Relaxed point defects in Ba3GeO (Pnma)

Each is one defect in a periodic cell, named by the atoms that it adds and removes. Nearby atoms may have rearranged, and its site needn't be the most stable one. Unless it was free, the lattice is the bulk crystal's, which may come from another functional.

One O vacancy (Ba36Ge12O11, charge +2), relaxed in r2SCAN+rVV10:
59
Lattice="7.5801 0 -7.5114 0 -10.7049 0 -7.5801 0 -15.0228" pbc="T T T"
Ba 0.102 -7.87 -21.904
Ba -1.607 -4.852 -20.328
Ba -1.69 -0.415 -20.253
Ge 0.302 -2.648 -18.847
Ge -0.27 -8.027 -18.686
Ba -3.949 -2.715 -18.184
Ba 1.595 -5.751 -17.207
Ba 1.637 -10.284 -17.144
Ba -2.156 -10.282 -16.571
Ba -2.203 -5.803 -16.573
Ba -0.13 -2.685 -15.599
Ge -4.13 -8.083 -15.091
Ge 3.524 -8.049 -15.115
O -0.011 -5.349 -15.03
Ge -3.521 -2.621 -14.951
O 0 0.001 -15.015
Ba 0.145 -8.013 -14.466
Ba 2.186 -4.918 -13.452
Ba -5.354 -4.879 -13.418
Ba 2.147 -0.44 -13.413
Ba -5.355 -0.437 -13.317
Ba -1.59 -0.415 -12.852
Ba -1.576 -4.936 -12.828
Ba 3.857 -8.022 -11.877
Ba -3.672 -8.008 -11.825
O 3.793 -10.695 -11.257
O 3.785 -5.365 -11.267
O -3.78 -5.342 -11.271
Ge 0.273 -2.69 -11.322
O -3.788 -0.012 -11.281
Ge -0.269 -8.019 -11.214
Ba -3.853 -2.685 -10.66
Ba 3.677 -2.699 -10.711
Ba 1.595 -10.293 -9.686
Ba 1.581 -5.771 -9.708
Ba 5.36 -10.272 -9.22
Ba -2.143 -10.267 -9.124
Ba -2.181 -5.791 -9.084
Ba 5.358 -5.828 -9.12
Ba -0.141 -2.695 -8.069
Ge 3.526 -8.087 -7.587
O 0.015 -5.359 -7.507
O 0.005 -0.004 -7.522
Ge -3.52 -2.658 -7.422
Ge 4.134 -2.625 -7.444
Ba 0.133 -8.023 -6.938
Ba 2.207 -4.905 -5.965
Ba 2.161 -0.426 -5.966
Ba -1.63 -0.424 -5.392
Ba -1.591 -4.957 -5.33
Ba 3.954 -7.994 -4.354
Ge 0.275 -2.681 -3.851
O 3.793 -5.354 -3.758
O 3.793 -0.002 -3.757
Ge -0.297 -8.062 -3.689
Ba 1.695 -10.294 -2.284
Ba 1.612 -5.856 -2.21
Ba -0.096 -2.839 -0.634
O 0.003 -5.354 -0.002

One O vacancy (Ba36Ge12O11, charge +1, atomic moments summing to 0.3 μB), relaxed in r2SCAN+rVV10:
59
Lattice="7.5801 0 -7.5114 0 -10.7049 0 -7.5801 0 -15.0228" pbc="T T T"
Ba 0.13 -7.896 -21.937
Ba -1.605 -4.885 -20.338
Ba -1.701 -0.432 -20.284
Ge 0.28 -2.648 -18.864
Ge -0.25 -8.041 -18.707
Ba -3.951 -2.706 -18.182
Ba 1.639 -10.28 -17.151
Ba 1.597 -5.769 -17.2
Ba -2.146 -10.284 -16.579
Ba -2.201 -5.797 -16.586
Ba -0.134 -2.69 -15.61
Ge -4.101 -8.055 -15.105
Ge 3.523 -8.039 -15.124
O -0.005 -5.352 -15.031
O 0.003 -0.001 -15.019
Ge -3.52 -2.644 -14.943
Ba 0.139 -8.014 -14.456
Ba -5.355 -4.893 -13.414
Ba 2.191 -4.919 -13.444
Ba 2.146 -0.446 -13.42
Ba -5.36 -0.449 -13.318
Ba -1.598 -0.426 -12.857
Ba -1.583 -4.93 -12.845
Ba 3.871 -8.021 -11.881
Ba -3.666 -8.015 -11.84
O 3.786 -10.694 -11.26
O 3.784 -5.361 -11.267
O -3.78 -5.347 -11.27
Ge 0.264 -2.687 -11.331
O -3.781 -0.014 -11.277
Ge -0.26 -8.022 -11.206
Ba -3.867 -2.687 -10.656
Ba 3.67 -2.693 -10.697
Ba 1.602 -10.282 -9.679
Ba 1.587 -5.778 -9.692
Ba 5.364 -10.259 -9.218
Ba -2.142 -10.262 -9.116
Ba -2.186 -5.789 -9.093
Ba 5.36 -5.814 -9.123
Ba -0.134 -2.694 -8.081
Ge 3.524 -8.064 -7.594
O 0.01 -5.356 -7.506
O 0.001 -0.002 -7.518
Ge -3.517 -2.668 -7.413
Ge 4.105 -2.653 -7.432
Ba 0.139 -8.018 -6.926
Ba 2.205 -4.91 -5.951
Ba 2.151 -0.424 -5.958
Ba -1.634 -0.428 -5.385
Ba -1.591 -4.939 -5.336
Ba 3.957 -8.002 -4.355
O 3.793 -5.354 -3.758
Ge 0.255 -2.667 -3.83
O 3.793 -0.002 -3.757
Ge -0.277 -8.061 -3.672
Ba 1.707 -10.276 -2.254
Ba 1.61 -5.824 -2.2
Ba -0.124 -2.811 -0.602
O 0.003 -5.354 -0.002

One Ba vacancy (Ba35Ge12O12, charge -2), relaxed in r2SCAN+rVV10:
59
Lattice="7.5801 0 -7.5114 0 -10.7049 0 -7.5801 0 -15.0228" pbc="T T T"
Ba 0.139 -8.029 -22.071
Ba -1.653 -5.017 -20.43
Ba -1.648 -0.458 -20.445
Ge 0.104 -2.787 -18.865
Ge -0.245 -7.953 -18.846
O -3.727 -0.005 -18.807
Ba -3.833 -2.669 -18.219
Ba 1.576 -5.818 -17.203
Ba -1.742 -10.219 -16.813
Ba -2.183 -5.736 -16.606
Ba -0.069 -2.606 -15.607
Ge -3.964 -8.07 -15.056
O -0.002 -5.346 -15.047
Ge -3.618 -2.633 -14.957
O -7.571 -0.016 -15.018
Ge 3.695 -7.864 -14.949
O -0.056 -0.007 -14.881
Ba 0.265 -8.094 -14.549
Ba 2.212 -0.329 -13.62
Ba -5.42 -4.951 -13.42
Ba 2.161 -4.959 -13.444
Ba -5.555 -0.394 -13.132
Ba -1.677 -5.003 -12.89
Ba -1.652 -0.485 -12.893
Ba -3.874 -8.123 -11.711
Ba 3.933 -8.033 -11.737
O -3.849 -5.317 -11.255
Ge 0.251 -2.737 -11.337
O -3.671 -0.05 -11.318
O 3.772 -0.006 -11.297
Ge -0.289 -8.026 -11.221
O 3.789 -5.346 -11.243
Ba 3.617 -2.662 -10.763
Ba -4.095 -2.572 -10.593
Ba 1.565 -10.306 -9.715
Ba 1.588 -5.758 -9.687
Ba 5.468 -10.323 -9.159
Ba -2.18 -5.666 -9.16
Ba -2.35 -10.246 -9.098
Ba 5.391 -5.731 -9.121
Ba -0.136 -2.655 -8.077
Ge 3.537 -8.055 -7.623
O -0.037 -10.693 -7.537
O 0.019 -5.332 -7.522
Ge 4.022 -2.64 -7.465
Ge -3.483 -2.718 -7.369
Ba 0.051 -8.017 -6.999
Ba 2.165 -4.908 -5.93
Ba 2.115 -0.389 -5.878
Ba -1.643 -4.975 -5.378
Ba -1.631 -0.422 -5.361
Ba 3.89 -8.044 -4.323
O 3.771 -5.357 -3.774
Ge 0.262 -2.682 -3.845
Ge -0.176 -8.094 -3.669
Ba 1.621 -5.762 -2.185
Ba 1.856 -10.334 -1.982
Ba -0.077 -2.684 -0.566
O -0.002 -5.345 -0.054

One interstitial O atom (Ba36Ge12O13, charge -2), relaxed in r2SCAN+rVV10:
61
Lattice="7.5801 0 -7.5114 0 -10.7049 0 -7.5801 0 -15.0228" pbc="T T T"
O -0.024 -10.687 -22.493
Ba 0.002 -7.976 -22
Ba -1.616 -4.898 -20.337
Ba -1.619 -0.305 -20.276
Ge 0.299 -2.632 -18.958
Ge -0.307 -8.012 -18.688
Ba -3.928 -2.586 -18.185
Ba 1.665 -10.221 -17.221
Ba 1.68 -5.924 -17.181
Ba -2.232 -5.749 -16.611
Ba -2.211 -10.18 -16.313
Ba -0.076 -2.731 -15.734
Ge -4.497 -7.775 -15.473
Ge 3.613 -8.078 -15.068
O 0.226 -0.203 -15.13
O 0.008 -5.407 -15.024
Ge -3.509 -2.7 -14.949
Ba 0.045 -8.123 -14.32
O -2.106 -9.345 -13.926
Ba -5.382 -5.036 -13.481
Ba 2.189 -4.992 -13.46
Ba 2.203 -0.5 -13.475
Ba -5.318 -0.341 -13.521
Ba -1.566 -4.9 -12.869
Ba -1.526 -0.698 -12.806
Ba -3.447 -8.167 -12.211
Ba 3.863 -8.041 -11.814
O -3.747 -5.381 -11.337
O 3.818 -5.363 -11.288
O -3.745 -0.07 -11.297
O 3.818 -0.015 -11.256
Ge 0.421 -2.84 -11.235
Ge -0.11 -7.996 -11.039
Ba -3.996 -2.709 -10.745
Ba 3.756 -2.683 -10.712
Ba 1.663 -10.341 -9.66
Ba 1.685 -5.72 -9.62
Ba -2.127 -10.268 -9.178
Ba -2.153 -5.822 -9.194
Ba 5.426 -10.285 -9.11
Ba 5.363 -5.762 -9.095
Ba -0.142 -2.687 -8.032
O 0.008 -10.699 -7.531
Ge 3.569 -8.051 -7.523
O 0.014 -5.347 -7.508
O 7.472 -5.285 -7.503
Ge -3.52 -2.724 -7.479
Ge 4.029 -2.636 -7.425
Ba 0.154 -8.003 -6.995
Ba 2.194 -4.909 -5.905
Ba 2.15 -0.389 -5.905
Ba -1.625 -4.964 -5.39
Ba -1.645 -0.345 -5.404
Ba 3.839 -7.998 -4.182
O 3.763 -5.25 -3.76
Ge 0.177 -2.613 -3.83
O 3.717 -10.666 -3.742
Ge -0.322 -7.984 -3.737
Ba 1.564 -10.2 -2.172
Ba 1.462 -5.592 -2.243
Ba -0.171 -2.632 -0.476

One interstitial O atom (Ba36Ge12O13, charge -1, atomic moments summing to 0.5 μB), relaxed in r2SCAN+rVV10:
61
Lattice="7.5801 0 -7.5114 0 -10.7049 0 -7.5801 0 -15.0228" pbc="T T T"
O -0.025 -10.69 -22.496
Ba -0.031 -7.994 -21.958
Ba -1.634 -4.919 -20.353
Ba -1.625 -0.339 -20.299
Ge 0.301 -2.645 -18.936
O -3.802 -5.285 -18.763
Ge -0.313 -8.014 -18.679
Ba -3.94 -2.611 -18.196
Ba 1.667 -10.227 -17.208
Ba 1.688 -5.909 -17.165
Ba -2.178 -5.743 -16.629
Ba -2.187 -10.233 -16.406
Ba -0.053 -2.726 -15.687
Ge -4.443 -7.861 -15.389
Ge 3.608 -8.083 -15.08
O 0.175 -0.164 -15.108
O 0 -5.411 -15.022
Ge -3.51 -2.702 -14.947
Ba 0.022 -8.101 -14.35
O -2.28 -9.197 -14.066
Ba 2.2 -0.473 -13.472
Ba -5.319 -0.32 -13.524
Ba -5.405 -4.971 -13.43
Ba 2.191 -4.994 -13.45
Ba -1.567 -4.873 -12.856
Ba -1.538 -0.564 -12.854
Ba -3.484 -8.124 -12.118
Ba 3.88 -8.046 -11.827
O -3.751 -5.37 -11.325
O 3.815 -5.368 -11.285
Ge 0.369 -2.789 -11.268
O -3.748 -0.029 -11.301
O 3.821 -0.014 -11.263
Ge -0.135 -8.007 -11.079
Ba -3.947 -2.683 -10.73
Ba 3.734 -2.684 -10.716
Ba 1.659 -10.325 -9.669
Ba 1.682 -5.738 -9.628
Ba -2.114 -10.282 -9.171
Ba -2.149 -5.802 -9.172
Ba 5.424 -10.295 -9.111
Ba 5.387 -5.756 -9.109
Ba -0.125 -2.698 -8.052
Ge 3.59 -8.044 -7.528
O 0.023 -5.355 -7.509
O 7.513 -5.316 -7.494
Ge -3.516 -2.72 -7.469
O 0.017 -0.004 -7.525
Ge 4.031 -2.65 -7.432
Ba 0.156 -8.015 -6.985
Ba 2.197 -4.926 -5.906
Ba 2.161 -0.402 -5.916
Ba -1.622 -4.962 -5.389
Ba -1.635 -0.391 -5.4
Ba 3.839 -8.015 -4.23
Ge 0.196 -2.657 -3.8
O 3.724 -10.68 -3.739
Ge -0.264 -7.993 -3.707
Ba 1.53 -10.282 -2.209
Ba 1.52 -5.611 -2.197
Ba -0.178 -2.648 -0.473

One interstitial Ge atom (Ba36Ge13O12, charge +2), relaxed in r2SCAN+rVV10:
61
Lattice="7.5801 0 -7.5114 0 -10.7049 0 -7.5801 0 -15.0228" pbc="T T T"
Ba 0.08 -8.038 -21.991
Ba -1.635 -4.963 -20.43
Ba -1.665 -0.462 -20.441
O -3.78 -5.37 -18.777
Ge 0.149 -2.732 -18.812
Ge -0.192 -8.013 -18.709
Ba -3.907 -2.686 -18.226
Ba 1.418 -10.479 -17.257
Ba 1.683 -5.803 -17.086
Ba -2.145 -5.772 -16.712
Ba -2.233 -10.35 -16.633
Ba -0.15 -2.743 -15.555
Ge 2.837 -8.57 -15.07
Ge -4.018 -8.03 -15.016
O -7.548 -5.361 -15.044
O -0.03 -5.417 -15.014
Ge -3.585 -2.68 -14.962
O -0.159 -0.095 -14.979
Ba -0.307 -8.093 -14.444
Ba -5.444 -0.388 -13.464
Ba 2.182 -5.117 -13.421
Ba -5.432 -4.965 -13.417
Ba 1.979 -0.541 -13.333
Ba -1.717 -4.917 -12.994
Ba -1.741 -0.51 -12.848
Ba 3.853 -8.052 -11.662
Ba -3.81 -8.035 -11.718
O -3.81 -5.338 -11.266
O 3.825 -5.342 -11.263
Ge 0.2 -2.759 -11.287
O 3.743 -0.007 -11.291
O -3.875 -0.009 -11.237
Ge -0.252 -8.025 -11.132
Ba 3.753 -2.682 -10.768
Ba -4.047 -2.661 -10.701
Ba 1.634 -10.351 -9.639
Ba 1.751 -5.697 -9.629
Ba -1.813 -5.361 -9.454
Ba 5.457 -10.357 -9.146
Ba -2.169 -10.239 -9.147
Ba 5.492 -5.722 -9.143
Ba -0.08 -2.589 -7.978
Ge 3.691 -8.017 -7.607
O 0.005 -10.635 -7.521
O 0.189 -5.198 -7.538
Ge 4.049 -2.637 -7.475
Ge -3.601 -2.717 -7.418
Ge -2.854 -7.342 -7.307
Ba 0.337 -7.953 -7.016
Ba 2.219 -4.849 -5.903
Ba 2.147 -0.398 -5.881
Ba -1.549 -4.959 -5.372
Ba -1.697 -0.277 -5.436
Ba 3.969 -8.042 -4.335
Ge 0.202 -2.572 -3.838
O 3.778 -0.001 -3.773
Ge -0.266 -8.033 -3.746
Ba 1.609 -10.278 -2.189
Ba 1.653 -5.816 -2.171
Ba -0.053 -2.694 -0.584
O 0.008 -0.011 -0.018

One interstitial Ge atom (Ba36Ge13O12, charge -2), relaxed in r2SCAN+rVV10:
61
Lattice="7.5801 0 -7.5114 0 -10.7049 0 -7.5801 0 -15.0228" pbc="T T T"
Ba 0.091 -8.001 -21.983
Ba -1.555 -4.806 -20.398
Ba -1.563 -0.453 -20.379
Ge 0.875 -2.657 -19.699
Ge -0.163 -8.023 -18.658
Ba -4.069 -2.652 -18.255
Ge -0.879 -2.576 -17.933
Ba 1.562 -4.841 -17.269
Ba 1.543 -0.428 -17.247
Ba -2.084 -5.698 -16.768
Ba -2.161 -10.364 -16.705
Ba 0.544 -8.014 -15.13
Ge -3.755 -2.708 -15.054
O 0.006 -10.639 -14.969
Ge -3.917 -7.951 -14.967
O 0.023 -5.352 -15.014
Ba -0.572 -2.649 -14.777
Ba -5.284 -5.1 -13.583
Ba -5.241 -0.245 -13.633
Ba 2.157 -4.927 -13.468
Ba 2.093 -0.43 -13.38
Ba -1.657 -5.71 -12.956
Ba -1.68 -10.24 -12.949
Ba 3.757 -8.006 -11.709
O -3.762 -10.626 -11.322
Ba -4.399 -7.996 -11.313
O -3.758 -5.37 -11.288
O 3.771 -5.308 -11.282
Ba -3.304 -2.655 -11.279
Ge 0.203 -2.672 -11.322
O 3.767 -0.004 -11.269
Ge -0.021 -7.993 -11.243
Ba 3.765 -2.661 -10.73
Ba 1.591 -5.565 -9.686
Ba 1.615 -10.422 -9.641
Ba -2.217 -10.309 -9.182
Ba -2.195 -5.716 -9.163
Ba 5.449 -10.298 -9.12
Ba 5.412 -5.731 -9.116
Ba -0.264 -2.656 -7.98
Ge -3.688 -2.626 -7.706
Ge 3.527 -8.023 -7.641
O -0.034 -10.691 -7.531
Ge -3.778 -8.003 -7.487
O -0.017 -5.319 -7.529
Ge 4.058 -2.635 -7.465
Ba 0.097 -8.001 -7.05
Ba 2.192 -4.929 -5.956
Ba 2.147 -0.393 -5.942
Ba -1.646 -5.033 -5.38
Ba -1.7 -0.278 -5.416
Ba 3.968 -8.005 -4.386
Ge 0.06 -2.648 -3.922
O 3.703 -10.619 -3.82
O 3.738 -5.371 -3.824
Ge -0.285 -7.982 -3.749
Ba 1.61 -10.196 -2.231
Ba 1.634 -5.791 -2.2
Ba 0.031 -2.659 -0.562
O 0.044 -10.617 -0.101
O -0.001 -5.391 -0.1

One interstitial Ge atom (Ba36Ge13O12, charge +1, atomic moments summing to 0.4 μB), relaxed in r2SCAN+rVV10:
61
Lattice="7.5801 0 -7.5114 0 -10.7049 0 -7.5801 0 -15.0228" pbc="T T T"
Ba 0.064 -8.034 -21.994
Ba -1.642 -4.953 -20.439
Ba -1.663 -0.462 -20.438
O -3.779 -5.364 -18.781
Ge 0.163 -2.749 -18.826
Ge -0.206 -8.03 -18.717
Ba -3.902 -2.681 -18.218
Ba 1.418 -10.483 -17.265
Ba 1.666 -5.803 -17.099
Ba -2.151 -5.779 -16.714
Ba -2.228 -10.344 -16.635
Ba -0.156 -2.748 -15.565
Ge 2.815 -8.533 -15.139
Ge -4.024 -8.035 -15.04
O -7.552 -5.358 -15.04
O -0.038 -5.412 -15.024
Ge -3.588 -2.692 -14.96
O -0.161 -0.101 -14.984
Ba -0.315 -8.088 -14.435
Ba 2.213 -5.147 -13.453
Ba -5.442 -0.393 -13.461
Ba -5.432 -4.956 -13.405
Ba 1.998 -0.521 -13.371
Ba -1.697 -4.923 -12.976
Ba -1.723 -0.508 -12.836
Ba -3.798 -8.039 -11.739
Ba 3.812 -8.046 -11.66
O -3.808 -5.347 -11.261
O 3.818 -5.339 -11.256
Ge 0.211 -2.767 -11.299
O 3.742 -0.008 -11.295
Ge -0.206 -8.021 -11.158
O -3.866 -0.008 -11.246
Ba 3.709 -2.681 -10.773
Ba -4.022 -2.661 -10.683
Ba 1.626 -10.336 -9.638
Ba 1.738 -5.694 -9.624
Ba -1.845 -5.427 -9.409
Ba 5.453 -10.364 -9.151
Ba 5.489 -5.737 -9.159
Ba -2.183 -10.183 -9.123
Ba -0.107 -2.579 -7.997
Ge 3.708 -8.021 -7.62
O 0.006 -10.632 -7.511
O 0.175 -5.195 -7.531
Ge 4.051 -2.639 -7.484
Ge -3.582 -2.719 -7.42
Ge -2.827 -7.389 -7.219
Ba 0.342 -7.953 -6.981
Ba 2.207 -4.838 -5.899
Ba 2.139 -0.406 -5.874
Ba -1.558 -4.937 -5.369
Ba -1.687 -0.282 -5.42
Ba 3.944 -8.039 -4.343
Ge 0.24 -2.569 -3.842
O 3.783 -0.001 -3.773
Ge -0.237 -8.027 -3.724
Ba 1.618 -10.267 -2.173
Ba 1.66 -5.8 -2.153
Ba -0.06 -2.693 -0.589
O 0.005 -0.012 -0.015

One interstitial Ba atom (Ba37Ge12O12, charge +2), relaxed in r2SCAN+rVV10:
61
Lattice="7.5801 0 -7.5114 0 -10.7049 0 -7.5801 0 -15.0228" pbc="T T T"
Ba 0.044 -7.977 -22.025
Ba -1.609 -4.877 -20.383
Ge -0.041 -8.052 -18.763
Ge 0.035 -2.58 -18.731
Ba -3.885 -2.664 -18.218
Ba -1.629 -10.487 -17.386
Ba 1.544 -5.666 -17.18
Ba 1.875 -10.29 -16.958
Ba -2.202 -5.765 -16.647
Ba -0.264 -2.675 -15.398
Ge -4.241 -7.755 -15.225
Ge 3.5 -7.959 -15.138
O -0.048 -5.346 -15.003
Ge -3.679 -2.65 -14.971
O -0.265 -10.695 -14.813
Ba 0.118 -8.024 -14.462
Ba -2.897 -10.351 -14.285
Ba -5.426 -4.979 -13.498
Ba 2.238 -4.946 -13.489
Ba 2.125 -0.497 -13.338
Ba -5.988 -0.433 -13.073
Ba -1.619 -5.055 -12.837
Ba -1.111 -0.623 -11.995
Ba 3.924 -8.04 -11.926
Ba -3.808 -7.972 -11.731
O -3.717 -10.69 -11.367
O 3.843 -5.425 -11.31
O -3.837 -5.313 -11.273
O 3.777 -0.026 -11.348
Ge -0.271 -8.128 -11.185
Ge 0.473 -3.103 -11.248
Ba -4.049 -2.688 -10.813
Ba 3.73 -2.735 -10.714
Ba 1.669 -5.881 -9.695
Ba 1.853 -10.272 -9.462
Ba 5.619 -10.24 -9.421
Ba 5.358 -5.793 -9.102
Ba -2.149 -5.691 -9.117
Ba -2.143 -10.154 -8.962
Ba -0.056 -2.712 -8.097
Ge -3.558 -2.582 -7.554
O 7.536 -0.01 -7.573
O -0.017 -10.686 -7.52
Ge 3.662 -8.151 -7.531
O 0.016 -5.368 -7.527
O 7.517 -5.31 -7.528
Ge 3.924 -2.68 -7.495
Ba 0.186 -7.996 -6.952
Ba 2.199 -4.93 -5.952
Ba 5.485 -0.331 -5.897
Ba 1.941 -0.454 -5.737
Ba -1.693 -0.501 -5.451
Ba -1.582 -4.957 -5.353
Ba 3.838 -7.967 -4.259
O 3.794 -10.673 -3.805
O 3.799 -5.313 -3.785
Ge 0.191 -2.671 -3.848
Ge -0.183 -8.04 -3.737
Ba 1.522 -5.651 -2.252
Ba 1.782 -10.234 -2.034
Ba -0.1 -2.677 -0.628

O in place of one Ge atom (Ba36Ge11O13, charge +2), loosely relaxed in r2SCAN+rVV10:
60
Lattice="7.5801 0 -7.5114 0 -10.7049 0 -7.5801 0 -15.0228" pbc="T T T"
Ba 0.097 -8.012 -21.999
Ba -1.655 -4.919 -20.452
Ba -1.702 -0.417 -20.489
Ge 0.202 -2.664 -18.783
Ge -0.139 -8.014 -18.652
Ba -3.934 -2.669 -18.246
Ba 1.487 -10.537 -17.217
Ba 1.472 -5.491 -17.243
Ba -2.206 -10.353 -16.662
Ba -2.251 -5.704 -16.638
Ba -0.34 -2.683 -15.413
O -0.052 -10.681 -14.981
Ge -3.957 -8.033 -15.05
O -0.054 -5.366 -14.986
Ge -3.614 -2.637 -14.974
Ba -0.235 -8.015 -14.543
Ba -5.417 -4.896 -13.467
Ba -5.481 -0.451 -13.409
Ba 2.038 -4.867 -13.349
Ba 2.013 -0.526 -13.326
Ba -1.731 -0.326 -12.762
Ba -1.702 -5.019 -12.732
Ba 4.094 -8.037 -12.318
Ba -3.947 -8.014 -11.839
O 3.795 -10.645 -11.403
O 3.8 -5.421 -11.398
Ge 0.283 -2.667 -11.449
Ge -0.379 -8.002 -11.209
O -3.853 -5.375 -11.168
O -3.855 -10.666 -11.143
Ba 3.699 -2.677 -10.713
Ba -3.821 -2.674 -10.612
Ba 1.68 -10.164 -9.691
Ba 1.668 -5.883 -9.696
Ba 5.431 -10.237 -9.218
Ba 5.384 -5.816 -9.181
Ba -2.223 -10.039 -8.91
Ba -2.243 -6.041 -8.864
Ba -0.103 -2.684 -8.205
O -0.014 -5.352 -7.588
O 0 -0.012 -7.585
Ge 3.648 -8.051 -7.54
Ge 4.034 -2.664 -7.482
Ge -3.551 -2.66 -7.369
O -2.426 -8.041 -7.193
Ba 0.177 -8.032 -6.838
Ba 2.188 -4.931 -5.98
Ba 2.142 -0.43 -5.955
Ba -1.571 -4.869 -5.372
Ba -1.577 -0.499 -5.393
Ba 3.944 -8.022 -4.305
O 3.78 -5.345 -3.792
Ge 0.266 -2.682 -3.848
O 3.774 0 -3.785
Ge -0.26 -8.026 -3.616
Ba 1.633 -10.29 -2.154
Ba 1.593 -5.741 -2.195
Ba -0.157 -2.678 -0.62
O 0.006 -10.702 -0.023
O 0.008 -5.345 -0.024

O in place of one Ge atom (Ba36Ge11O13, charge +1, atomic moments summing to 0.2 μB), relaxed in r2SCAN+rVV10:
60
Lattice="7.5801 0 -7.5114 0 -10.7049 0 -7.5801 0 -15.0228" pbc="T T T"
Ba 0.09 -8.016 -22.013
Ba -1.697 -0.398 -20.478
Ba -1.651 -4.933 -20.435
Ge 0.187 -2.662 -18.793
Ge -0.219 -8.006 -18.695
Ba -3.912 -2.667 -18.243
Ba 1.474 -10.445 -17.228
Ba 1.454 -5.575 -17.245
Ba -2.206 -10.312 -16.65
Ba -2.253 -5.728 -16.621
Ba -0.315 -2.676 -15.458
Ge -4.001 -8.028 -15.058
O -0.071 -10.682 -14.99
O -0.087 -5.355 -14.986
Ge -3.615 -2.647 -14.965
Ba -0.146 -8.013 -14.503
Ba -5.441 -4.886 -13.445
Ba 2.04 -4.864 -13.369
Ba -5.489 -0.456 -13.4
Ba 2.031 -0.524 -13.371
Ba -1.735 -0.331 -12.767
Ba -1.701 -5.002 -12.724
Ba 4.085 -8.039 -12.362
Ba -3.902 -8.012 -11.84
O 3.788 -10.637 -11.419
O 3.789 -5.429 -11.409
Ge 0.273 -2.649 -11.446
O -3.869 -10.67 -11.157
Ge -0.386 -7.995 -11.204
O -3.868 -5.372 -11.173
Ba 3.694 -2.678 -10.759
Ba -3.866 -2.676 -10.582
Ba 1.664 -10.17 -9.706
Ba 1.648 -5.891 -9.699
Ba 5.432 -10.233 -9.237
Ba 5.384 -5.823 -9.198
Ba -2.232 -10.023 -8.888
Ba -2.26 -6.09 -8.828
Ba -0.129 -2.688 -8.204
Ge 3.668 -8.054 -7.553
O -0.001 -5.353 -7.574
O 0.018 -0.023 -7.576
Ge 4.023 -2.675 -7.506
Ge -3.534 -2.676 -7.349
O -2.287 -8.066 -7.133
Ba 0.247 -8.034 -6.803
Ba 2.189 -4.9 -5.966
Ba 2.158 -0.451 -5.959
Ba -1.558 -4.887 -5.364
Ba -1.575 -0.475 -5.402
Ba 3.924 -8.019 -4.309
O 3.773 -5.34 -3.79
Ge 0.273 -2.68 -3.849
O 3.774 -0.002 -3.784
Ge -0.24 -8.024 -3.585
Ba 1.591 -5.726 -2.188
Ba 1.637 -10.305 -2.148
Ba -0.171 -2.677 -0.617
O -0.005 -5.337 -0.023
O -0.005 -0.004 -0.025

O in place of one Ba atom (Ba35Ge12O13, charge -2), loosely relaxed in r2SCAN+rVV10:
60
Lattice="7.5801 0 -7.5114 0 -10.7049 0 -7.5801 0 -15.0228" pbc="T T T"
Ba 0.094 -8.072 -22.068
Ba -1.687 -5.002 -20.475
Ba -1.693 -0.548 -20.501
Ge -0.144 -8.02 -19.021
Ge 0.069 -2.833 -18.837
O -3.703 -0.035 -18.821
Ba -3.756 -2.721 -18.157
Ba 1.588 -5.941 -17.118
O -0.318 -7.83 -17.047
Ba -5.612 -10.397 -16.934
Ba -1.553 -10.18 -16.898
Ba -2.085 -5.916 -16.659
Ba -0.112 -2.667 -15.58
Ge -3.987 -8.102 -15.036
O 0.002 -5.303 -14.974
O -7.558 -0.055 -15.016
Ge 3.731 -7.907 -14.928
Ge -3.656 -2.685 -14.914
O -0.042 -0.03 -14.867
Ba 0.257 -8.116 -14.481
Ba 2.216 -0.367 -13.619
Ba -5.431 -4.996 -13.37
Ba 2.156 -4.98 -13.406
Ba -5.578 -0.403 -13.094
Ba -1.676 -5.012 -12.872
Ba -1.689 -0.524 -12.924
Ba -3.769 -8.143 -11.729
Ba 3.933 -8.077 -11.722
Ge 0.261 -2.75 -11.339
O -3.674 -0.083 -11.299
O 3.8 -0.046 -11.309
O -3.86 -5.365 -11.217
O 3.815 -5.378 -11.234
Ge -0.266 -8.065 -11.124
Ba 3.625 -2.694 -10.752
Ba -4.142 -2.612 -10.588
Ba 1.609 -10.36 -9.684
Ba 1.629 -5.802 -9.654
Ba 5.534 -10.371 -9.201
Ba -2.157 -5.698 -9.157
Ba -2.329 -10.289 -9.109
Ba 5.429 -5.768 -9.14
Ba -0.143 -2.693 -8.094
Ge 3.589 -8.107 -7.638
O 0.041 -5.367 -7.51
Ge 4.032 -2.701 -7.47
O -0.018 -0.037 -7.523
Ge -3.473 -2.766 -7.364
Ba 0.044 -8.06 -7.002
Ba 2.152 -4.942 -5.896
Ba 2.099 -0.461 -5.84
Ba -1.625 -5.027 -5.378
Ba -1.624 -0.484 -5.376
Ba 3.804 -8.092 -4.378
O 3.802 -5.418 -3.78
Ge 0.269 -2.736 -3.835
Ge -0.103 -8.135 -3.646
Ba 1.703 -5.8 -2.122
Ba -0.005 -2.721 -0.567
O 0.014 -5.387 -0.034
